Relaxed structures from a DFT study of the aqueous cleavage of the Si-O bond of Si(OSiH3)2(OH)-OSiH3 (a cluster model of SiO2) by water (helped by ethylenediamine); 3 further explicit waters

They can include metastable forms and fragments. Learned potentials proposed many of the starting structures.

The reactants' complex (2 C, 26 H, 2 N, 8 O and 4 Si atoms, singlet), relaxed in B3LYP-D4 in a continuum of water:
42
pbc="F F F"
O 0.413 1.019 1.052
Si -0.2 1.597 -0.286
O -1.065 2.973 -0.058
Si -2.548 3.55 0.354
O 0.91 1.951 -1.436
Si 2.471 1.868 -1.939
O -1.251 0.517 -0.984
Si -1.755 0.115 -2.507
O 2.962 1.475 1.736
N 1.065 -1.559 1.479
C 2.004 -2.072 0.444
C 1.387 -2.087 -0.947
N 0.289 -3.056 -1.064
O -1.426 -3.021 1.12
O -1.315 0.726 3.057
O -2.85 -0.596 1.148
H 0.661 -4.009 -1.041
H -2.768 3.403 1.814
H -2.6 4.984 -0.012
H -3.607 2.809 -0.375
H 3.22 3.057 -1.467
H 3.121 0.639 -1.425
H 2.473 1.843 -3.421
H -2.943 -0.754 -2.361
H -0.681 -0.617 -3.219
H -2.108 1.336 -3.271
H 3.449 0.769 1.287
H 0.195 -2.128 1.53
H 0.782 -0.55 1.282
H 1.501 -1.58 2.407
H 2.886 -1.417 0.449
H 2.322 -3.082 0.743
H 0.995 -1.089 -1.186
H 2.205 -2.285 -1.662
H -0.166 -2.955 -1.974
H 2.012 1.326 1.476
H -1.982 -2.209 1.106
H -0.937 -3.034 0.248
H -1.678 1.595 3.283
H -0.632 0.905 2.348
H -2.41 -0.143 1.906
H -2.401 -0.216 0.368

The products' complex (2 C, 26 H, 2 N, 8 O and 4 Si atoms, singlet), relaxed in B3LYP-D4 in a continuum of water:
42
pbc="F F F"
O 0.204 0.298 -1.057
Si -1.112 1.04 -0.463
O -2.046 1.484 -1.726
Si -3.573 1.736 -2.286
O -0.712 2.355 0.405
Si -0.189 3.91 0.489
O 2.476 0.874 -0.167
Si 3.316 2.094 -0.819
O 3.376 -1.606 0.138
N -2.304 -2.437 -0.328
C -1.525 -3.49 0.344
C -0.05 -3.457 -0.021
N 0.606 -2.176 0.346
O -1.938 0.051 0.536
O 1.886 0.908 2.419
O -0.27 -0.763 2.716
H 1.151 0.565 -0.701
H -4.461 0.626 -1.863
H -4.102 3.016 -1.756
H -3.516 1.796 -3.764
H -0.187 4.527 -0.859
H 1.182 3.932 1.05
H -1.099 4.667 1.381
H 2.439 3.007 -1.615
H 3.987 2.935 0.217
H 4.389 1.616 -1.744
H 3.822 -1.882 -0.676
H 3.109 -0.651 -0.018
H -3.299 -2.583 -0.144
H -2.197 -2.51 -1.344
H -1.896 -4.499 0.095
H -1.64 -3.36 1.432
H 0.096 -3.605 -1.102
H 0.47 -4.266 0.509
H 1.647 -2.216 0.28
H 0.335 -1.393 -0.28
H -2.085 -0.915 0.199
H 0.362 -1.867 1.311
H 1.706 1.828 2.662
H 2.112 0.935 1.441
H -0.949 -0.403 2.108
H 0.481 -0.121 2.651

An intermediate (2 C, 26 H, 2 N, 8 O and 4 Si atoms, singlet), relaxed in B3LYP-D4 in a continuum of water:
42
pbc="F F F"
O -0.155 -0.182 0.9
Si 0.422 0.987 -0.127
O -0.611 2.155 -0.725
Si -0.868 3.718 -0.283
O 1.97 0.825 -0.73
Si 3.411 1.344 -0.126
O 0.963 2.011 1.18
Si 0.79 2.072 2.797
O -0.114 -0.01 -1.65
N -2.695 -0.273 -1.914
C -3.353 -0.548 -0.623
C -3.074 -1.963 -0.129
N -1.636 -2.239 0.03
O 2.948 -2.711 -0.105
O 1.73 -1.722 2.113
O 1.076 -2.364 -2.044
H -1.503 -3.051 0.636
H -1.383 3.838 1.103
H 0.359 4.541 -0.42
H -1.899 4.252 -1.208
H 3.67 0.837 1.243
H 3.523 2.823 -0.135
H 4.457 0.794 -1.026
H -0.629 1.954 3.226
H 1.563 1 3.48
H 1.307 3.382 3.272
H -2.987 -0.96 -2.615
H 0.346 -0.884 -1.792
H -1.15 -0.152 -1.781
H -2.995 0.637 -2.27
H -4.447 -0.416 -0.689
H -2.978 0.186 0.108
H -3.559 -2.08 0.851
H -3.552 -2.688 -0.814
H -0.72 -0.955 0.545
H -1.212 -2.49 -0.865
H 2.568 -2.326 0.727
H 3.756 -2.204 -0.277
H 1.047 -1.117 1.727
H 2.289 -1.151 2.662
H 1.539 -2.378 -2.895
H 1.785 -2.492 -1.36

An intermediate (2 C, 26 H, 2 N, 8 O and 4 Si atoms, singlet), relaxed in B3LYP-D4 in a continuum of water:
42
pbc="F F F"
O 2.041 0.138 -0.556
Si 0.761 1.231 -0.33
O -0.304 0.037 -1.103
Si -1.104 0.081 -2.523
O 0.39 2.332 -1.55
Si 1.01 3.808 -1.916
O 1.885 2.385 0.409
Si 1.889 3.206 1.812
O 2.228 -1.996 -2.184
N -2.581 -0.071 1.227
C -2.577 -1.41 1.83
C -1.936 -2.451 0.927
N -0.526 -2.128 0.59
O -0.136 1.169 1.087
O 0.892 -4.043 -0.971
O 0.956 -0.763 2.733
H 2.878 0.481 -0.213
H -0.208 0.282 -3.692
H -1.769 -1.241 -2.688
H -2.167 1.121 -2.563
H 2.463 3.755 -2.21
H 0.764 4.814 -0.853
H 0.307 4.262 -3.144
H 0.651 4.003 2.031
H 2.073 2.323 2.996
H 3.032 4.16 1.787
H 1.891 -1.738 -3.055
H 2.125 -1.189 -1.613
H -3.077 0.578 1.842
H -3.105 -0.08 0.348
H -3.594 -1.771 2.067
H -2.023 -1.357 2.781
H -2.486 -2.543 -0.022
H -1.953 -3.429 1.427
H 0.025 -1.882 1.434
H -0.057 -2.922 0.103
H -1.024 0.697 1.049
H -0.466 -1.308 -0.065
H 0.326 -4.487 -1.62
H 1.367 -3.336 -1.48
H 0.533 -0.748 3.604
H 0.603 0.031 2.264

An intermediate (2 C, 26 H, 2 N, 8 O and 4 Si atoms, singlet), relaxed in B3LYP-D4 in a continuum of water:
42
pbc="F F F"
O 0.064 0.333 0.647
Si 0.949 1.065 -0.516
O -0.151 0.387 -1.861
Si 0.306 -0.424 -3.199
O 2.209 0.205 -1.254
Si 3.789 0.1 -0.824
O 2.135 1.785 0.587
Si 2.122 2.866 1.788
O 0.517 2.619 -1.045
N -2.716 0.409 -1.032
C -3.225 -0.981 -0.875
C -2.618 -1.71 0.311
N -1.152 -1.89 0.204
O 1.295 -0.625 2.714
O -2.073 1.569 1.493
O 0.073 -3.055 2.543
H -0.795 -2.475 0.986
H 0.853 -1.78 -2.919
H -0.918 -0.625 -4.029
H 1.285 0.312 -4.042
H 3.989 -0.426 0.55
H 4.533 1.375 -0.979
H 4.399 -0.88 -1.764
H 0.826 2.906 2.522
H 3.19 2.539 2.774
H 2.388 4.251 1.301
H -3.297 0.929 -1.699
H -0.136 2.573 -1.756
H -1.716 0.424 -1.399
H -2.713 0.932 -0.128
H -3.022 -1.517 -1.813
H -4.312 -0.934 -0.732
H -2.815 -1.169 1.247
H -3.097 -2.697 0.381
H -0.607 -0.92 0.306
H -0.89 -2.352 -0.673
H 0.857 -0.195 1.9
H 2.243 -0.632 2.513
H -1.192 1.149 1.226
H -1.904 2.521 1.521
H 0.598 -2.217 2.65
H 0.73 -3.747 2.378
